Relaxed structures: Fm-3m Au(100) on P42/mnm ZnSb2O6(100)

10 cells of Au(100) on 2 of ZnSb2O6(100), with [021] along [001]; the film is strained by +1.5% and +1.1% in the plane and −2.4% along its normal. The learned potential PET-MAD placed the film on the substrate, for up to three pairs of terminations. DFT then relaxed up to 6 Å on each side of the interface, with the rest of the substrate held and the rest of the film rigid, and the same atoms of each slab alone.

The interface (Au60O96Sb32Zn16), relaxed in r2SCAN+rVV10:
204
Lattice="0 9.299 0 -9.3351 0 0 0 0 44.8" pbc="T T F"
O -6.393 2.947 7.172
O -1.725 2.947 7.172
O -6.387 6.352 7.174
O -1.719 6.352 7.174
O -6.223 0 7.335
O -1.555 0 7.335
Zn -6.763 4.65 8.012
Zn -2.095 4.65 8.012
Sb -6.948 1.566 8.322
Sb -2.281 1.566 8.322
Sb -6.947 7.731 8.321
Sb -2.28 7.731 8.321
O -8.048 0 9.037
O -3.381 0 9.037
O -8.093 3.003 9.115
O -3.426 3.003 9.115
O -8.093 6.295 9.114
O -3.425 6.295 9.114
O -5.625 4.65 9.74
O -0.957 4.65 9.74
O -5.669 1.577 9.786
O -1.002 1.577 9.786
O -5.67 7.724 9.787
O -1.003 7.724 9.787
Sb -4.685 3.098 10.621
Sb -0.017 3.098 10.621
Sb -4.685 6.203 10.62
Sb -0.017 6.203 10.62
Zn -9.304 0.002 10.674
Zn -4.637 0.002 10.674
O -8.39 1.612 11.543
O -3.723 1.612 11.543
O -8.449 4.651 11.492
O -3.781 4.651 11.492
O -8.39 7.689 11.542
O -3.722 7.689 11.542
O -6.107 0.001 12.098
O -1.44 0.001 12.098
O -6.064 3.051 12.054
O -1.397 3.051 12.054
O -6.064 6.248 12.056
O -1.396 6.248 12.056
Sb -7.001 1.559 12.972
Sb -2.334 1.559 12.972
Zn -7.001 4.65 12.972
Zn -2.334 4.65 12.972
Sb -7.001 7.74 12.972
Sb -2.334 7.74 12.972
O -7.886 0 13.857
O -3.218 0 13.857
O -7.931 3.04 13.902
O -3.264 3.04 13.902
O -7.931 6.259 13.902
O -3.264 6.259 13.902
O -5.598 1.609 14.376
O -0.93 1.609 14.376
O -5.552 4.65 14.422
O -0.885 4.65 14.422
O -5.598 7.689 14.376
O -0.93 7.689 14.376
Zn -4.668 0 15.306
Zn 0 0 15.306
Sb -4.668 3.091 15.306
Sb 0 3.091 15.306
Sb -4.668 6.208 15.306
Sb 0 6.208 15.306
O -8.405 1.609 16.236
O -3.737 1.609 16.236
O -8.45 4.65 16.191
O -3.783 4.65 16.191
O -8.405 7.689 16.236
O -3.737 7.689 16.236
O -6.071 3.04 16.71
O -1.404 3.04 16.71
O -6.071 6.259 16.71
O -1.404 6.259 16.71
O -6.117 0 16.755
O -1.449 0 16.755
Sb -7.001 1.559 17.64
Sb -2.334 1.559 17.64
Zn -7.001 4.65 17.64
Zn -2.334 4.65 17.64
Sb -7.001 7.74 17.64
Sb -2.334 7.74 17.64
O -7.886 0 18.524
O -3.218 0 18.524
O -7.931 3.04 18.57
O -3.264 3.04 18.57
O -7.931 6.259 18.57
O -3.264 6.259 18.57
O -5.598 1.609 19.044
O -0.93 1.609 19.044
O -5.598 7.689 19.044
O -0.93 7.689 19.044
O -5.552 4.65 19.089
O -0.885 4.65 19.089
Zn -4.668 0 19.974
Zn 0 0 19.974
Sb -4.668 3.091 19.974
Sb 0 3.091 19.974
Sb -4.668 6.208 19.974
Sb 0 6.208 19.974
O -3.788 4.646 20.847
O -3.736 7.696 20.847
O -8.387 1.62 20.928
O -3.733 1.604 20.853
O -8.433 4.649 20.864
O -8.381 7.686 20.919
O -6.034 3.03 21.42
O -1.397 3.049 21.4
O -1.397 6.247 21.4
O -6.033 6.269 21.414
O -1.443 9.282 21.419
O -6.095 0.015 21.456
Sb -2.358 1.548 22.262
Sb -6.98 1.559 22.348
Zn -6.864 4.649 22.325
Sb -2.387 7.72 22.28
Sb -6.968 7.759 22.327
Zn -2.482 4.649 22.362
O -3.288 9.295 23.077
O -7.933 0.006 23.204
O -3.331 2.976 23.213
O -7.936 3.066 23.243
O -7.913 6.244 23.213
O -3.385 6.286 23.192
O -1.021 1.59 23.733
O -1.046 7.712 23.743
O -1.006 4.682 23.774
O -5.703 7.724 23.844
O -5.721 1.585 23.876
O -5.531 4.607 23.885
Sb -0.028 3.108 24.529
Sb -9.316 6.248 24.514
Zn -4.555 9.262 24.597
Zn -9.316 0.023 24.669
Sb -4.573 3.041 24.799
Sb -4.647 6.207 24.818
O -3.406 4.64 25.414
O -8.597 4.678 25.544
O -3.608 7.729 25.519
O -3.647 1.453 25.554
O -8.761 7.659 25.701
O -8.914 1.727 25.793
Au -6.049 6.208 27.179
Au -5.369 3.498 27.344
Au -2.281 4.366 27.431
Au -4.307 0.739 27.587
Au -1.499 1.615 27.618
Au -3.068 7.218 27.555
Au -6.882 8.866 27.561
Au -7.792 2.258 27.7
Au -0.44 8.245 27.707
Au -8.835 5.347 27.769
Au -4.231 5.32 29.426
Au -3.315 2.616 29.523
Au -0.508 3.429 29.52
Au -6.923 4.356 29.537
Au -5.044 8.065 29.507
Au -6.015 1.562 29.641
Au -1.46 6.22 29.565
Au -7.816 7.131 29.585
Au -2.327 9.067 29.596
Au -8.846 0.631 29.675
Au -4.168 0.665 31.591
Au -1.398 1.598 31.606
Au -7.933 2.541 31.586
Au -5.106 3.466 31.595
Au -2.329 4.38 31.596
Au -8.861 5.284 31.555
Au -6.014 6.223 31.583
Au -3.254 7.167 31.586
Au -0.44 8.053 31.605
Au -6.963 8.995 31.614
Au -8.848 0.651 33.615
Au -6.047 1.581 33.615
Au -3.247 2.511 33.615
Au -0.446 3.441 33.615
Au -6.981 4.371 33.615
Au -4.18 5.301 33.615
Au -1.38 6.231 33.615
Au -7.914 7.161 33.615
Au -5.114 8.091 33.615
Au -2.313 9.021 33.615
Au -4.183 0.646 35.636
Au -1.383 1.576 35.636
Au -7.917 2.506 35.636
Au -5.117 3.436 35.636
Au -2.316 4.366 35.636
Au -8.851 5.296 35.636
Au -6.05 6.226 35.636
Au -3.25 7.155 35.636
Au -0.449 8.085 35.636
Au -6.984 9.015 35.636
Au -8.85 0.648 37.618
Au -6.049 1.577 37.618
Au -3.249 2.507 37.618
Au -0.448 3.437 37.618
Au -6.983 4.367 37.618
Au -4.182 5.297 37.618
Au -1.382 6.227 37.618
Au -7.916 7.157 37.618
Au -5.116 8.087 37.618
Au -2.315 9.017 37.618

The strained slab of Fm-3m Au(100) alone (Au60), relaxed in r2SCAN+rVV10:
60
Lattice="0 9.299 0 -9.3351 0 0 0 0 23.04" pbc="T T F"
Au -4.178 0.649 6.517
Au -1.379 1.58 6.515
Au -7.912 2.513 6.515
Au -5.114 3.442 6.513
Au -2.313 4.372 6.514
Au -8.846 5.299 6.516
Au -6.047 6.23 6.514
Au -3.249 7.16 6.515
Au -0.444 8.091 6.518
Au -6.977 9.025 6.517
Au -8.85 0.649 8.501
Au -6.049 1.583 8.502
Au -3.248 2.508 8.5
Au -0.45 3.437 8.499
Au -6.983 4.369 8.502
Au -4.184 5.298 8.5
Au -1.383 6.228 8.5
Au -7.917 7.158 8.5
Au -5.118 8.088 8.501
Au -2.315 9.017 8.502
Au -4.185 0.647 10.519
Au -1.385 1.577 10.518
Au -7.921 2.507 10.518
Au -5.119 3.436 10.517
Au -2.318 4.367 10.517
Au -8.853 5.296 10.518
Au -6.052 6.226 10.517
Au -3.252 7.156 10.517
Au -0.451 8.086 10.518
Au -6.986 9.017 10.517
Au -8.853 0.645 12.524
Au -6.052 1.575 12.524
Au -3.252 2.505 12.524
Au -0.451 3.435 12.524
Au -6.986 4.365 12.524
Au -4.185 5.295 12.524
Au -1.385 6.225 12.524
Au -7.919 7.155 12.524
Au -5.119 8.085 12.524
Au -2.318 9.015 12.524
Au -4.188 0.64 14.545
Au -1.388 1.57 14.545
Au -7.922 2.5 14.545
Au -5.122 3.43 14.545
Au -2.321 4.36 14.545
Au -8.856 5.29 14.545
Au -6.055 6.22 14.545
Au -3.255 7.149 14.545
Au -0.454 8.079 14.545
Au -6.989 9.009 14.545
Au -8.855 0.642 16.527
Au -6.055 1.571 16.527
Au -3.254 2.501 16.527
Au -0.454 3.431 16.527
Au -6.988 4.361 16.527
Au -4.188 5.291 16.527
Au -1.387 6.221 16.527
Au -7.921 7.151 16.527
Au -5.121 8.081 16.527
Au -2.321 9.011 16.527
